Relaxed structures from a DFT study of a free-standing 0.59 nm thick (001) film of NbAs (I41md); 4 atomic layers, unlike faces with the top one Nb-terminated

They can include metastable forms, forms that only their symmetry keeps from distorting, and reference structures, such as a clean host or a free molecule. Many lattices were held, and may come from another functional.

A film (2 As and 2 Nb atoms), relaxed in PBEsol:
4
Lattice="3.4692 0 0 0 3.4692 0 0 0 18.9" pbc="T T F"
As 1.735 0 7.582
Nb 0 1.735 8.521
As 1.735 1.735 10.535
Nb 0 0 11.162

A film (2 As and 2 Nb atoms), relaxed in r2SCAN:
4
Lattice="3.4692 0 0 0 3.4692 0 0 0 18.9" pbc="T T F"
As 1.735 0 7.535
Nb 0 1.735 8.54
As 1.735 1.735 10.632
Nb 0 0 11.093

A film (2 As and 2 Nb atoms, net moment 1.8 μB), relaxed in r2SCAN:
4
Lattice="3.4692 0 0 0 3.4692 0 0 0 18.9" pbc="T T F"
As 1.735 0 7.488
Nb 0 1.735 8.503
As 1.735 1.735 10.51
Nb 0 0 11.299
